Relaxed structures: Pm-3m VRh3(110) on P-3m1 Ni2In3(0001)

4 cells of VRh3(110) on 5 of Ni2In3(0001), with [001] along [1-100]; the film is strained by +2.6% and +0.6% in the plane and −0.6% along its normal. The learned potential PET-MAD placed the film on the substrate, for up to three pairs of terminations. DFT then relaxed up to 6 Å on each side of the interface, with the rest of the substrate held and the rest of the film rigid, and the same atoms of each slab alone.

The interface (45 In, 30 Ni, 60 Rh and 20 V atoms), relaxed in r2SCAN+rVV10:
155
Lattice="0 7.5813 0 -10.9427 -3.7907 0 0 0 40.32" pbc="T T F"
In -10.936 -1.264 6.503
In -6.559 -1.264 6.503
In -8.747 2.527 6.503
In -4.37 2.527 6.503
In -2.182 6.318 6.503
Ni -8.75 -2.528 7.586
Ni -10.939 1.262 7.586
Ni -6.562 1.262 7.586
Ni -2.185 1.262 7.586
Ni -4.373 5.053 7.586
In -8.753 -0.002 8.298
In -4.376 -0.002 8.298
In -10.941 3.789 8.298
In -6.564 3.789 8.298
In -2.187 3.789 8.298
Ni -6.565 -1.265 9.158
Ni -8.754 2.526 9.158
Ni -4.377 2.526 9.158
Ni 0 2.526 9.158
Ni -2.188 6.316 9.158
In -8.754 -2.528 10.198
In -6.565 1.263 10.198
In -2.188 1.263 10.198
In -4.377 5.054 10.198
In 0 5.054 10.198
In -6.566 -1.264 11.749
In -8.754 2.527 11.749
In -4.377 2.527 11.749
In 0 2.527 11.749
In -2.188 6.318 11.749
Ni -8.754 -2.527 12.867
Ni -6.566 1.264 12.867
Ni -2.188 1.264 12.867
Ni -4.377 5.054 12.867
Ni 0 5.054 12.867
In -8.754 0 13.611
In -4.377 0 13.611
In 0 0 13.611
In -6.566 3.791 13.611
In -2.188 3.791 13.611
Ni -6.566 -1.264 14.355
Ni -8.754 2.527 14.355
Ni -4.377 2.527 14.355
Ni 0 2.527 14.355
Ni -2.188 6.318 14.355
In -8.754 -2.527 15.473
In -6.566 1.264 15.473
In -2.188 1.264 15.473
In -4.377 5.054 15.473
In 0 5.054 15.473
In -6.547 -1.257 16.985
In -8.763 2.533 16.985
In -4.358 2.519 17.038
In -0.009 2.518 17.038
In -2.183 6.328 17.056
Ni -8.768 -2.531 18.126
Ni -6.55 1.259 18.123
Ni -2.19 1.283 18.091
Ni -4.335 5.078 18.09
Ni -0.039 5.077 18.092
In -8.766 -0.007 18.85
In -6.548 3.784 18.852
In -4.371 0.007 18.988
In 0 0.007 18.989
In -2.184 3.777 19.018
Ni -6.586 -1.224 19.507
Ni -8.724 2.566 19.508
Ni -10.895 -1.254 19.655
Ni -4.412 2.537 19.654
Ni -2.181 6.302 19.723
In -10.81 1.24 20.679
In -2.184 1.251 20.682
In -4.502 5.029 20.677
In -8.581 -2.59 20.781
In -6.732 1.2 20.777
Rh -9.01 -0.314 22.031
Rh -6.284 3.463 22.034
Rh -6.337 -1.071 22.11
Rh -3.492 -0.64 22.138
Rh -8.969 2.722 22.11
Rh -0.869 6.953 22.139
Rh -3.521 3.046 22.166
Rh -0.834 3.044 22.165
V -2.176 4.995 23.212
Rh -10.241 -2.595 23.367
Rh -5.055 1.193 23.366
V -7.704 -2.608 23.508
V -7.595 1.177 23.508
V -2.185 1.226 23.516
Rh -10.53 1.206 23.576
Rh -4.772 4.995 23.578
Rh -9.008 -0.664 24.738
Rh -6.292 3.127 24.737
Rh -6.27 -0.709 24.772
Rh -3.563 -0.624 24.773
Rh -3.564 3.03 24.782
Rh -0.79 3.024 24.784
Rh -9.032 3.08 24.774
Rh -0.795 6.953 24.77
V -10.382 -2.59 25.983
V -4.917 1.2 25.982
Rh -2.179 4.996 26.042
Rh -7.652 -2.587 26.084
V -10.41 1.202 26.069
Rh -7.645 1.207 26.083
Rh -2.178 1.201 26.123
V -4.892 4.989 26.069
Rh -9.017 -0.692 27.39
Rh -6.282 -0.692 27.39
Rh -3.546 -0.692 27.39
Rh -9.017 3.099 27.39
Rh -6.282 3.099 27.39
Rh -3.546 3.099 27.39
Rh -0.81 3.099 27.39
Rh -0.81 6.889 27.39
Rh -10.385 -2.587 28.715
V -7.65 -2.587 28.715
Rh -10.385 1.203 28.715
V -7.65 1.203 28.715
Rh -4.914 1.203 28.715
V -2.178 1.203 28.715
Rh -4.914 4.994 28.715
V -2.178 4.994 28.715
Rh -9.028 -0.693 30.04
Rh -6.274 -0.692 30.04
Rh -3.556 -0.693 30.04
Rh -9.028 3.098 30.04
Rh -6.274 3.098 30.04
Rh -3.556 3.098 30.04
Rh -0.802 3.098 30.04
Rh -0.802 6.889 30.04
Rh -7.651 -2.588 31.334
Rh -7.651 1.203 31.334
Rh -2.179 1.203 31.334
Rh -2.179 4.994 31.334
V -10.386 -2.587 31.361
V -10.386 1.204 31.361
V -4.915 1.204 31.361
V -4.915 4.995 31.361
Rh -8.992 -0.693 32.747
Rh -6.314 -0.695 32.747
Rh -3.521 -0.693 32.747
Rh -8.992 3.097 32.747
Rh -6.314 3.095 32.747
Rh -3.521 3.097 32.747
Rh -0.842 3.095 32.747
Rh -0.842 6.886 32.747
V -7.647 -2.586 33.719
V -7.647 1.204 33.719
V -2.176 1.204 33.719
V -2.176 4.995 33.719
Rh -10.389 -2.59 33.856
Rh -10.389 1.201 33.856
Rh -4.917 1.201 33.856
Rh -4.917 4.991 33.856

The strained slab of Pm-3m VRh3(110) alone (60 Rh and 20 V atoms), relaxed in r2SCAN+rVV10:
80
Lattice="0 7.5813 0 -10.9427 -3.7907 0 0 0 25.6" pbc="T T F"
Rh -8.957 -0.695 6.974
Rh -6.357 -0.686 6.974
Rh -3.486 -0.695 6.974
Rh -8.957 3.095 6.974
Rh -6.357 3.105 6.974
Rh -3.486 3.095 6.974
Rh -0.886 3.105 6.974
Rh -0.886 6.895 6.974
V -7.657 -2.586 8.127
V -7.657 1.205 8.127
V -2.186 1.205 8.127
V -2.186 4.995 8.127
Rh -10.393 -2.586 8.249
Rh -10.393 1.205 8.249
Rh -4.921 1.205 8.249
Rh -4.921 4.995 8.249
Rh -9.037 -0.683 9.537
Rh -6.277 -0.698 9.537
Rh -3.565 -0.683 9.537
Rh -9.037 3.108 9.537
Rh -6.277 3.093 9.537
Rh -3.565 3.108 9.537
Rh -0.806 3.093 9.537
Rh -0.806 6.883 9.537
V -10.392 -2.586 10.817
V -10.392 1.205 10.817
V -4.921 1.205 10.817
V -4.921 4.995 10.817
Rh -7.657 -2.586 10.85
Rh -7.657 1.205 10.85
Rh -2.186 1.205 10.85
Rh -2.186 4.996 10.85
Rh -9.025 -0.69 12.153
Rh -6.29 -0.69 12.153
Rh -3.554 -0.69 12.153
Rh -9.025 3.1 12.153
Rh -6.29 3.1 12.153
Rh -3.554 3.1 12.153
Rh -0.818 3.1 12.153
Rh -0.818 6.891 12.153
Rh -10.393 -2.586 13.477
V -7.657 -2.586 13.477
Rh -10.393 1.205 13.477
V -7.657 1.205 13.477
Rh -4.922 1.205 13.477
V -2.186 1.205 13.477
Rh -4.922 4.996 13.477
V -2.186 4.996 13.477
Rh -9.035 -0.691 14.802
Rh -6.281 -0.691 14.802
Rh -3.564 -0.691 14.802
Rh -9.035 3.1 14.802
Rh -6.281 3.1 14.802
Rh -3.564 3.1 14.802
Rh -0.81 3.1 14.802
Rh -0.81 6.891 14.802
V -10.393 -2.585 16.123
Rh -7.658 -2.586 16.096
V -10.393 1.206 16.123
Rh -7.658 1.205 16.096
V -4.922 1.206 16.123
Rh -2.187 1.205 16.096
V -4.922 4.996 16.123
Rh -2.187 4.995 16.096
Rh -9 -0.692 17.509
Rh -6.321 -0.693 17.509
Rh -3.529 -0.692 17.509
Rh -9 3.099 17.509
Rh -6.321 3.097 17.509
Rh -3.529 3.099 17.509
Rh -0.85 3.097 17.509
Rh -0.85 6.888 17.509
V -7.655 -2.585 18.481
V -7.655 1.206 18.481
V -2.184 1.206 18.481
V -2.184 4.997 18.481
Rh -10.396 -2.588 18.618
Rh -10.396 1.202 18.618
Rh -4.925 1.202 18.618
Rh -4.925 4.993 18.618

The interface (45 In, 30 Ni, 60 Rh and 20 V atoms), relaxed in r2SCAN+rVV10:
155
Lattice="0 7.5813 0 -10.9427 -3.7907 0 0 0 40.96" pbc="T T F"
In -10.936 -1.264 6.589
In -6.559 -1.264 6.589
In -8.747 2.527 6.589
In -4.37 2.527 6.589
In -2.182 6.318 6.589
Ni -8.75 -2.528 7.672
Ni -10.939 1.262 7.672
Ni -6.562 1.262 7.672
Ni -2.185 1.262 7.672
Ni -4.373 5.053 7.672
In -8.753 -0.002 8.384
In -4.376 -0.002 8.384
In -10.941 3.789 8.384
In -6.564 3.789 8.384
In -2.187 3.789 8.384
Ni -6.565 -1.265 9.243
Ni -8.754 2.526 9.243
Ni -4.377 2.526 9.243
Ni 0 2.526 9.243
Ni -2.188 6.316 9.243
In -8.754 -2.528 10.284
In -6.565 1.263 10.284
In -2.188 1.263 10.284
In -4.377 5.054 10.284
In 0 5.054 10.284
In -6.566 -1.264 11.835
In -8.754 2.527 11.835
In -4.377 2.527 11.835
In 0 2.527 11.835
In -2.188 6.318 11.835
Ni -8.754 -2.527 12.953
Ni -6.566 1.264 12.953
Ni -2.188 1.264 12.953
Ni -4.377 5.054 12.953
Ni 0 5.054 12.953
In -8.754 0 13.697
In -4.377 0 13.697
In 0 0 13.697
In -6.566 3.791 13.697
In -2.188 3.791 13.697
Ni -6.566 -1.264 14.441
Ni -8.754 2.527 14.441
Ni -4.377 2.527 14.441
Ni 0 2.527 14.441
Ni -2.188 6.318 14.441
In -8.754 -2.527 15.559
In -6.566 1.264 15.559
In -2.188 1.264 15.559
In -4.377 5.054 15.559
In 0 5.054 15.559
In -6.569 -1.264 17.134
In -10.935 -1.243 17.066
In -8.699 2.525 17.116
In -4.353 2.524 17.132
In -2.231 6.315 17.111
Ni -0.007 5.032 18.059
Ni -6.585 1.27 18.207
Ni -4.35 5.057 18.204
Ni -8.72 -2.524 18.282
Ni -2.209 1.256 18.287
In -10.933 3.785 18.648
In -8.745 0.023 18.932
In -4.427 0.016 18.899
In -6.506 3.813 18.899
In -2.193 3.804 18.932
Ni -10.94 -1.172 19.608
Ni -6.662 -1.22 19.818
Ni -8.605 2.624 19.825
Ni -4.281 2.564 19.806
Ni -2.309 6.41 19.81
In -10.93 1.455 20.544
In -6.453 1.254 20.907
In -4.457 5.044 20.901
In -9.474 -2.771 21.064
In -1.426 0.996 21.078
Rh -3.928 0.535 21.503
Rh -6.98 4.328 21.51
Rh -8.822 0.469 21.637
Rh -2.089 4.251 21.635
Rh -10.927 -1.126 22.724
Rh -5.616 -1.175 22.83
Rh -10.917 2.64 22.829
Rh -5.292 2.62 22.831
V -8.25 2.664 22.846
V -2.66 6.451 22.846
V -2.857 2.475 22.949
V -8.053 -1.312 22.952
Rh -3.978 4.584 23.949
Rh -9.541 -3.069 24.04
Rh -1.358 0.716 24.049
Rh -6.928 0.786 23.962
Rh -4.159 0.628 24.122
Rh -9.626 0.703 24.142
Rh -6.748 4.42 24.131
Rh -1.287 4.499 24.147
V -10.934 -1.151 25.363
Rh -8.174 -1.184 25.425
V -5.447 -1.23 25.41
V -10.93 2.529 25.435
Rh -8.222 2.605 25.429
V -5.471 2.558 25.412
Rh -2.732 2.604 25.424
Rh -2.701 6.395 25.432
Rh -9.555 -3.071 26.718
Rh -9.552 0.69 26.739
Rh -6.805 0.717 26.697
Rh -4.079 0.697 26.743
Rh -1.359 0.719 26.734
Rh -4.108 4.503 26.681
Rh -6.835 4.484 26.759
Rh -1.36 4.486 26.752
Rh -10.93 -1.195 28.052
V -8.195 -1.195 28.052
Rh -5.459 -1.195 28.052
Rh -10.93 2.596 28.052
V -8.195 2.596 28.052
Rh -5.459 2.596 28.052
V -2.723 2.596 28.052
V -2.723 6.386 28.052
Rh -9.557 -3.09 29.345
Rh -9.557 0.7 29.345
Rh -4.086 0.7 29.345
Rh -4.086 4.491 29.345
Rh -6.822 0.699 29.374
Rh -1.351 0.699 29.374
Rh -6.822 4.49 29.374
Rh -1.351 4.49 29.374
Rh -8.192 -1.195 30.649
Rh -8.192 2.595 30.649
Rh -2.72 2.595 30.649
Rh -2.72 6.386 30.649
V -5.477 -1.195 30.734
V -5.477 2.596 30.734
V -0.006 2.596 30.734
V -0.006 6.387 30.734
Rh -9.619 -3.094 31.949
Rh -9.619 0.697 31.949
Rh -4.147 0.697 31.949
Rh -4.147 4.487 31.949
Rh -6.827 0.698 32.067
Rh -1.355 0.698 32.067
Rh -6.827 4.489 32.067
Rh -1.355 4.489 32.067
V -8.175 -1.192 33.155
V -8.175 2.599 33.155
V -2.703 2.599 33.155
V -2.703 6.39 33.155
Rh -10.859 -1.197 33.276
Rh -5.388 -1.197 33.276
Rh -10.859 2.593 33.276
Rh -5.388 2.593 33.276
Rh -8.816 0.706 34.401
Rh -3.345 0.706 34.401
Rh -8.816 4.496 34.401
Rh -3.345 4.496 34.401

The strained slab of Pm-3m VRh3(110) alone (60 Rh and 20 V atoms), relaxed in r2SCAN+rVV10:
80
Lattice="0 7.5813 0 -10.9427 -3.7907 0 0 0 25.92" pbc="T T F"
Rh -9.044 0.74 6.582
Rh -1.867 4.498 6.589
Rh -3.067 0.735 6.667
Rh -7.792 4.506 6.669
Rh -5.462 -1.172 7.763
Rh -10.921 -1.104 7.761
Rh -10.94 2.553 7.76
Rh -5.463 2.621 7.776
V -8.194 -1.092 7.868
V -8.186 2.536 7.856
V -2.706 2.699 7.86
V -2.7 6.334 7.875
Rh -9.542 -3.071 8.917
Rh -1.357 0.728 8.935
Rh -4.039 4.52 8.938
Rh -6.867 0.718 8.954
Rh -9.594 0.723 9.099
Rh -4.174 0.718 9.061
Rh -6.733 4.521 9.078
Rh -1.313 4.517 9.111
V -10.931 -1.202 10.31
V -5.455 -1.17 10.309
V -5.456 2.618 10.31
V -10.923 2.651 10.309
Rh -8.198 -1.186 10.362
Rh -8.191 2.634 10.361
Rh -2.726 2.607 10.36
Rh -2.719 6.425 10.363
Rh -9.569 -3.065 11.636
Rh -4.105 4.519 11.637
Rh -9.546 0.729 11.687
Rh -6.81 0.72 11.655
Rh -4.07 0.726 11.676
Rh -1.342 0.723 11.653
Rh -6.84 4.512 11.693
Rh -1.366 4.507 11.703
Rh -10.929 -1.171 12.986
V -8.193 -1.171 12.986
Rh -5.457 -1.171 12.986
Rh -10.929 2.619 12.986
V -8.193 2.619 12.986
Rh -5.457 2.619 12.986
V -2.722 2.619 12.986
V -2.722 6.41 12.986
Rh -9.556 -3.067 14.279
Rh -9.556 0.724 14.279
Rh -6.821 0.723 14.308
Rh -4.084 0.724 14.279
Rh -1.349 0.723 14.308
Rh -6.821 4.514 14.308
Rh -4.084 4.515 14.279
Rh -1.349 4.514 14.308
Rh -8.19 -1.172 15.583
Rh -8.19 2.619 15.583
Rh -2.719 2.619 15.583
Rh -2.719 6.41 15.583
V -5.476 -1.171 15.668
V -5.476 2.62 15.668
V -0.004 2.62 15.668
V -0.004 6.41 15.668
Rh -9.617 -3.07 16.883
Rh -9.617 0.721 16.883
Rh -4.146 0.721 16.883
Rh -4.146 4.511 16.883
Rh -6.825 0.722 17.001
Rh -1.354 0.722 17.001
Rh -6.825 4.513 17.001
Rh -1.354 4.513 17.001
V -8.173 -1.168 18.089
V -8.173 2.623 18.089
V -2.702 2.623 18.089
V -2.702 6.413 18.089
Rh -10.857 -1.174 18.21
Rh -5.386 -1.174 18.21
Rh -10.857 2.617 18.21
Rh -5.386 2.617 18.21
Rh -8.814 0.729 19.335
Rh -3.343 0.729 19.335
Rh -8.814 4.52 19.335
Rh -3.343 4.52 19.335

The interface (45 In, 30 Ni, 60 Rh and 20 V atoms), relaxed in r2SCAN+rVV10:
155
Lattice="0 7.5813 0 -10.9427 -3.7907 0 0 0 40.96" pbc="T T F"
In -10.936 -1.264 6.803
In -6.559 -1.264 6.803
In -8.747 2.527 6.803
In -4.37 2.527 6.803
In -2.182 6.318 6.803
Ni -8.75 -2.528 7.887
Ni -10.939 1.262 7.887
Ni -6.562 1.262 7.887
Ni -2.185 1.262 7.887
Ni -4.373 5.053 7.887
In -8.753 -0.002 8.598
In -4.376 -0.002 8.598
In -10.941 3.789 8.598
In -6.564 3.789 8.598
In -2.187 3.789 8.598
Ni -6.565 -1.265 9.458
Ni -8.754 2.526 9.458
Ni -4.377 2.526 9.458
Ni 0 2.526 9.458
Ni -2.188 6.316 9.458
In -8.754 -2.528 10.499
In -6.565 1.263 10.499
In -2.188 1.263 10.499
In -4.377 5.054 10.499
In 0 5.054 10.499
In -6.566 -1.264 12.049
In -8.754 2.527 12.049
In -4.377 2.527 12.049
In 0 2.527 12.049
In -2.188 6.318 12.049
Ni -8.754 -2.527 13.167
Ni -6.566 1.264 13.167
Ni -2.188 1.264 13.167
Ni -4.377 5.054 13.167
Ni 0 5.054 13.167
In -8.754 0 13.911
In -4.377 0 13.911
In 0 0 13.911
In -6.566 3.791 13.911
In -2.188 3.791 13.911
Ni -6.566 -1.264 14.655
Ni -8.754 2.527 14.655
Ni -4.377 2.527 14.655
Ni 0 2.527 14.655
Ni -2.188 6.318 14.655
In -8.754 -2.527 15.773
In -6.566 1.264 15.773
In -2.188 1.264 15.773
In -4.377 5.054 15.773
In 0 5.054 15.773
In -4.37 2.523 17.207
In -6.614 -1.247 17.336
In -2.127 6.335 17.338
In -10.908 -1.279 17.388
In -8.778 2.51 17.389
Ni -4.376 5.033 18.343
Ni -8.777 -2.506 18.403
Ni -10.919 1.286 18.403
Ni -6.629 1.254 18.429
Ni -2.124 1.254 18.427
In -4.373 -0.041 18.974
In -6.578 3.813 19.106
In -2.171 3.813 19.112
In -8.777 -0.031 19.397
In -10.914 3.759 19.395
Ni -4.373 2.596 19.649
Ni -6.522 -1.205 20.054
Ni -8.548 2.466 20.143
Ni -0.195 2.465 20.139
Ni -2.221 6.373 20.06
In -4.382 4.908 20.932
In -8.678 -2.585 20.995
In -6.125 1.243 20.993
In -2.616 1.245 20.993
In -0.064 4.989 20.996
Rh -4.361 -0.593 22.361
Rh -9.828 -0.723 22.477
Rh -4.365 2.913 22.515
Rh -9.851 3.067 22.466
V -7.081 -0.835 22.614
V -1.653 6.75 22.619
V -7.212 3.079 22.671
V -1.524 3.08 22.668
Rh -5.718 4.951 23.638
Rh -3.019 4.955 23.638
Rh -8.452 -2.631 23.725
Rh -5.818 1.116 23.724
Rh -2.913 1.119 23.729
Rh -8.465 1.156 23.662
Rh -0.268 1.15 23.66
Rh -0.283 4.956 23.728
V -4.367 -0.734 25.041
V -9.849 -0.762 25.116
Rh -7.125 -0.755 25.103
V -9.825 3.03 25.114
V -4.366 3.026 25.101
Rh -7.077 3.054 25.094
Rh -1.653 3.053 25.091
Rh -1.612 6.826 25.108
Rh -8.478 -2.642 26.393
Rh -5.727 1.144 26.383
Rh -3.008 1.147 26.382
Rh -0.254 1.149 26.369
Rh -8.481 1.15 26.367
Rh -5.726 4.941 26.369
Rh -3.008 4.942 26.369
Rh -0.255 4.936 26.392
Rh -9.838 -0.749 27.714
V -7.103 -0.749 27.714
Rh -4.367 -0.749 27.714
Rh -9.838 3.042 27.714
V -7.103 3.042 27.714
Rh -4.367 3.042 27.714
V -1.631 3.042 27.714
V -1.631 6.832 27.714
Rh -8.47 -2.644 29.039
Rh -8.47 1.146 29.039
Rh -5.735 1.146 29.039
Rh -2.999 1.146 29.039
Rh -0.263 1.146 29.039
Rh -5.735 4.937 29.039
Rh -2.999 4.937 29.039
Rh -0.263 4.937 29.039
Rh -7.103 -0.749 30.328
Rh -7.103 3.042 30.328
Rh -1.632 3.042 30.328
Rh -1.632 6.833 30.328
V -9.835 -0.748 30.384
V -4.363 -0.748 30.384
V -9.835 3.042 30.384
V -4.363 3.042 30.384
Rh -8.482 -2.646 31.652
Rh -8.482 1.145 31.652
Rh -5.724 1.147 31.653
Rh -3.011 1.145 31.652
Rh -0.252 1.147 31.653
Rh -5.724 4.938 31.653
Rh -3.011 4.935 31.652
Rh -0.252 4.938 31.653
Rh -9.839 -0.75 32.946
Rh -4.367 -0.75 32.946
Rh -9.839 3.041 32.946
Rh -4.367 3.041 32.946
V -7.095 -0.747 33.066
V -7.095 3.043 33.066
V -1.623 3.043 33.066
V -1.623 6.834 33.066
Rh -8.4 -2.644 34.209
Rh -8.4 1.147 34.209
Rh -5.796 1.143 34.212
Rh -2.929 1.147 34.209
Rh -0.325 1.143 34.212
Rh -5.796 4.934 34.212
Rh -2.929 4.938 34.209
Rh -0.325 4.934 34.212

The strained slab of Pm-3m VRh3(110) alone (60 Rh and 20 V atoms), relaxed in r2SCAN+rVV10:
80
Lattice="0 7.5813 0 -10.9427 -3.7907 0 0 0 25.6" pbc="T T F"
Rh -9.842 -0.753 6.978
Rh -4.371 -0.753 6.978
Rh -9.844 3.038 6.978
Rh -4.372 3.038 6.978
V -7.104 -0.752 7.111
V -7.103 3.039 7.111
V -1.633 3.039 7.111
V -1.633 6.829 7.112
Rh -8.442 -2.649 8.053
Rh -8.442 1.142 8.053
Rh -5.772 1.143 8.053
Rh -2.971 1.142 8.053
Rh -0.3 1.144 8.052
Rh -5.772 4.935 8.052
Rh -2.971 4.932 8.053
Rh -0.3 4.934 8.053
V -9.838 -0.752 9.468
Rh -7.108 -0.753 9.474
V -4.367 -0.752 9.468
V -9.838 3.039 9.468
Rh -7.107 3.038 9.474
V -4.367 3.039 9.468
Rh -1.637 3.038 9.475
Rh -1.637 6.829 9.474
Rh -8.475 -2.644 10.792
Rh -8.475 1.148 10.792
Rh -5.737 1.138 10.793
Rh -3.003 1.147 10.792
Rh -0.266 1.138 10.792
Rh -5.737 4.929 10.793
Rh -3.003 4.938 10.792
Rh -0.266 4.929 10.792
Rh -9.841 -0.752 12.122
V -7.105 -0.752 12.122
Rh -4.37 -0.752 12.122
Rh -9.841 3.038 12.122
V -7.105 3.038 12.122
Rh -4.37 3.038 12.122
V -1.634 3.038 12.122
V -1.634 6.829 12.122
Rh -8.473 -2.648 13.446
Rh -8.473 1.143 13.446
Rh -5.737 1.143 13.446
Rh -3.002 1.143 13.446
Rh -0.266 1.143 13.446
Rh -5.737 4.934 13.446
Rh -3.002 4.934 13.446
Rh -0.266 4.934 13.446
Rh -7.106 -0.752 14.736
Rh -7.106 3.039 14.736
Rh -1.635 3.039 14.736
Rh -1.635 6.829 14.736
V -9.837 -0.752 14.792
V -4.366 -0.752 14.792
V -9.837 3.039 14.792
V -4.366 3.039 14.792
Rh -8.485 -2.65 16.059
Rh -8.485 1.141 16.059
Rh -5.726 1.144 16.06
Rh -3.014 1.141 16.059
Rh -0.255 1.144 16.06
Rh -5.726 4.934 16.06
Rh -3.014 4.932 16.059
Rh -0.255 4.934 16.06
Rh -9.841 -0.753 17.354
Rh -4.37 -0.753 17.354
Rh -9.841 3.038 17.354
Rh -4.37 3.038 17.354
V -7.097 -0.751 17.474
V -7.097 3.04 17.474
V -1.626 3.04 17.474
V -1.626 6.831 17.474
Rh -8.403 -2.647 18.617
Rh -8.403 1.144 18.617
Rh -5.799 1.14 18.62
Rh -2.932 1.144 18.617
Rh -0.328 1.14 18.62
Rh -5.799 4.931 18.62
Rh -2.932 4.934 18.617
Rh -0.328 4.931 18.62
